Relaxed structures: Im-3m Mo(100) on Pm-3m RbCaF3(100)

2 cells of Mo(100) on 1 of RbCaF3(100), with [011] along [010]; the film is strained by −0.4% and −0.4% in the plane and +0.3% along its normal. The learned potential PET-MAD placed the film on the substrate, for up to three pairs of terminations. DFT then relaxed up to 6 Å on each side of the interface, with the rest of the substrate held and the rest of the film rigid, and the same atoms of each slab alone.

The interface (Ca5F15Mo16Rb5), relaxed in r2SCAN+rVV10:
41
Lattice="4.4376 0 0 0 4.4376 0 0 0 46.08" pbc="T T F"
F 2.217 2.223 6.502
Rb 4.436 4.436 6.721
F 2.213 0 8.741
Ca 2.214 2.217 8.704
F 4.434 2.214 8.738
F 2.22 2.222 10.936
Rb 4.432 4.434 10.968
F 2.219 0 13.152
F 0 2.219 13.152
Ca 2.219 2.219 13.152
Rb 0 0 15.371
F 2.219 2.219 15.371
F 2.219 0 17.59
F 0 2.219 17.59
Ca 2.219 2.219 17.59
Rb 0 0 19.809
F 2.219 2.219 19.809
F 2.219 0 22.027
F 0 2.219 22.027
Ca 2.219 2.219 22.027
F 2.215 2.223 24.243
Rb 4.434 0.006 24.264
F 2.211 0.009 26.417
F 4.431 2.236 26.417
Ca 2.212 2.228 26.455
Mo 2.212 0.01 28.729
Mo 4.429 2.241 28.729
Mo 4.432 0.02 30.118
Mo 2.213 2.239 30.122
Mo 2.212 0.02 31.781
Mo 4.431 2.238 31.781
Mo 4.432 0.021 33.283
Mo 2.213 2.239 33.286
Mo 2.213 0.02 34.917
Mo 4.431 2.239 34.917
Mo 4.432 0.021 36.455
Mo 2.214 2.24 36.455
Mo 2.216 0.02 38.118
Mo 4.435 2.239 38.118
Mo 0.004 0.023 39.48
Mo 2.223 2.242 39.48

The strained slab of Im-3m Mo(100) alone (Mo16), relaxed in r2SCAN+rVV10:
16
Lattice="4.4376 0 0 0 4.4376 0 0 0 24" pbc="T T F"
Mo 4.423 2.479 6.634
Mo 2.207 4.224 6.635
Mo 4.424 0.037 8.062
Mo 2.205 2.229 8.063
Mo 2.205 0.025 9.686
Mo 4.424 2.24 9.686
Mo 4.423 0.023 11.207
Mo 2.205 2.243 11.207
Mo 2.205 0.024 12.816
Mo 4.424 2.243 12.816
Mo 4.425 0.025 14.353
Mo 2.206 2.243 14.353
Mo 2.208 0.023 16.016
Mo 4.427 2.242 16.016
Mo 4.434 0.026 17.379
Mo 2.215 2.245 17.379

The interface (Ca5F15Mo16Rb5), relaxed in r2SCAN+rVV10:
41
Lattice="4.4376 0 0 0 4.4376 0 0 0 46.08" pbc="T T F"
Ca 2.216 2.218 6.517
F 4.434 2.216 6.512
F 2.211 4.437 6.507
Rb 4.434 0 8.655
F 2.22 2.219 8.675
F 2.219 0 10.898
F 0 2.219 10.898
Ca 2.219 2.219 10.898
Rb 0 0 13.116
F 2.219 2.219 13.116
F 2.219 0 15.335
F 0 2.219 15.335
Ca 2.219 2.219 15.335
Rb 0 0 17.554
F 2.219 2.219 17.554
F 2.219 0 19.773
F 0 2.219 19.773
Ca 2.219 2.219 19.773
Rb 0.029 0.01 21.932
F 2.25 2.233 21.984
F 2.34 0.023 24.106
F 0.074 2.24 24.095
Ca 2.297 2.241 24.206
Rb 0.211 0.017 26.006
F 2.097 2.279 26.445
Mo 2.084 2.313 28.783
Mo 3.858 0.096 28.967
Mo 1.816 0.097 30.293
Mo 4.063 2.317 30.297
Mo 4.054 0.099 31.938
Mo 1.831 2.317 31.926
Mo 1.834 0.1 33.445
Mo 4.051 2.319 33.444
Mo 4.046 0.1 35.059
Mo 1.827 2.319 35.059
Mo 1.828 0.101 36.597
Mo 4.046 2.32 36.597
Mo 4.049 0.099 38.26
Mo 1.83 2.318 38.26
Mo 1.837 0.103 39.622
Mo 4.056 2.321 39.622
